Relaxed surfaces of YFeAl2 (Cmcm)

Miller indices refer to the conventional cell with roughly a = 4.1 Å, b = 10.3 Å, c = 6.8 Å. A slab's termination, or an adsorbate's site, needn't be the most stable one. Unless it was free, the lattice is the bulk crystal's, which may come from another functional.

A (010) slab (12 Al, 6 Fe and 6 Y atoms, net moment 11.7 μB), relaxed in r2SCAN:
24
Lattice="4.0854 0 0 0 6.9776 0 0 0 29.4367" pbc="T T F"
Y 0 1.744 7.83
Al 2.043 3.906 8.631
Al 2.043 6.56 8.631
Fe 0 5.233 9.13
Fe 2.043 1.744 9.886
Al 0 0.383 10.61
Al 0 3.106 10.61
Y 2.043 5.233 11.474
Y 2.043 1.744 12.808
Al 0 3.874 13.688
Al 0 6.592 13.688
Fe 2.043 5.233 14.329
Fe 0 1.744 15.108
Al 2.043 0.386 15.749
Al 2.043 3.103 15.749
Y 0 5.233 16.629
Y 0 1.744 17.962
Al 2.043 3.872 18.827
Al 2.043 6.595 18.827
Fe 0 5.233 19.551
Fe 2.043 1.744 20.306
Al 0 0.417 20.806
Al 0 3.071 20.806
Y 2.043 5.233 21.607

A (170) slab (32 Al, 16 Fe and 16 Y atoms, net moment 31.2 μB), relaxed in r2SCAN:
64
Lattice="6.9776 0 0 0 15.2069 0 0 0 26.5067" pbc="T T F"
Fe 1.744 8.867 7.923
Y 5.233 13.184 7.859
Al 0.331 10.912 7.974
Al 3.158 10.912 7.974
Fe 1.744 12.679 8.984
Al 3.923 8.277 9.118
Al 6.543 8.277 9.118
Y 5.233 1.81 9.232
Y 1.744 6.123 9.247
Fe 5.233 10.438 9.156
Al 0.419 14.79 9.29
Al 3.069 14.79 9.29
Al 3.886 12.197 10.42
Al 6.58 12.197 10.42
Fe 5.233 14.41 10.447
Fe 1.744 1.334 10.473
Y 5.233 5.685 10.465
Y 1.744 9.975 10.585
Al 0.414 3.451 10.668
Al 3.075 3.451 10.668
Fe 5.233 2.957 11.842
Fe 1.744 5.209 11.822
Y 5.233 9.519 11.837
Al 3.862 0.829 11.859
Al 6.604 0.829 11.859
Al 0.388 7.314 11.935
Al 3.1 7.314 11.935
Y 1.744 13.794 11.95
Y 5.233 13.355 13.133
Al 3.873 4.682 13.169
Al 6.593 4.682 13.169
Fe 5.233 6.793 13.252
Fe 1.744 9.049 13.255
Al 0.384 11.16 13.337
Al 3.105 11.16 13.337
Y 1.744 2.487 13.374
Y 5.233 2.049 14.557
Al 3.877 8.528 14.571
Al 6.589 8.528 14.571
Al 0.373 15.013 14.648
Al 3.116 15.013 14.648
Y 1.744 6.323 14.669
Fe 5.233 10.633 14.685
Fe 1.744 12.885 14.664
Al 3.903 12.391 15.839
Al 6.563 12.391 15.839
Y 5.233 5.868 15.921
Y 1.744 10.157 16.041
Fe 5.233 14.508 16.034
Fe 1.744 1.432 16.06
Al 0.397 3.645 16.086
Al 3.092 3.645 16.086
Al 3.908 1.052 17.217
Al 6.558 1.052 17.217
Y 5.233 9.719 17.259
Y 1.744 14.032 17.275
Fe 1.744 5.404 17.35
Al 0.435 7.566 17.388
Al 3.054 7.566 17.388
Fe 5.233 3.163 17.523
Al 3.819 4.93 18.533
Al 6.647 4.93 18.533
Y 1.744 2.658 18.648
Fe 5.233 6.975 18.584

A (041) slab (20 Al, 10 Fe and 10 Y atoms, net moment 19.9 μB), relaxed in r2SCAN:
40
Lattice="4.0854 0 0 2.0427 14.8843 0 0 0 26.6694" pbc="T T F"
Al 4.085 0.34 7.905
Fe 4.085 2.848 8.227
Y 4.085 6.509 8.449
Al 2.043 4.294 8.515
Y 4.085 10.324 8.636
Fe 4.085 14.067 8.748
Al 2.043 12.657 8.753
Al 2.043 1.697 9.24
Al 2.043 8.528 10.039
Fe 2.043 11.023 10.654
Y 4.085 3.678 10.947
Al 2.043 5.984 10.94
Al 4.085 12.549 10.857
Y 2.043 14.859 10.956
Fe 4.085 7.474 11.112
Al 4.085 9.973 11.73
Al 2.043 1.992 12.549
Fe 2.043 4.501 13.063
Al 4.085 5.984 13.199
Y 2.043 8.267 13.275
Y 2.043 12.017 13.394
Al 4.085 14.301 13.471
Fe 4.085 0.9 13.606
Al 4.085 3.408 14.121
Al 4.085 10.311 14.939
Fe 4.085 12.811 15.557
Y 2.043 1.722 15.722
Y 2.043 5.425 15.713
Al 2.043 14.3 15.73
Al 4.085 7.736 15.812
Fe 2.043 9.261 16.015
Al 2.043 11.756 16.631
Al 4.085 3.704 17.429
Fe 4.085 6.218 17.921
Al 2.043 7.627 17.916
Y 4.085 9.961 18.033
Al 4.085 1.107 18.154
Y 4.085 13.776 18.221
Fe 2.043 2.552 18.442
Al 2.043 5.061 18.764
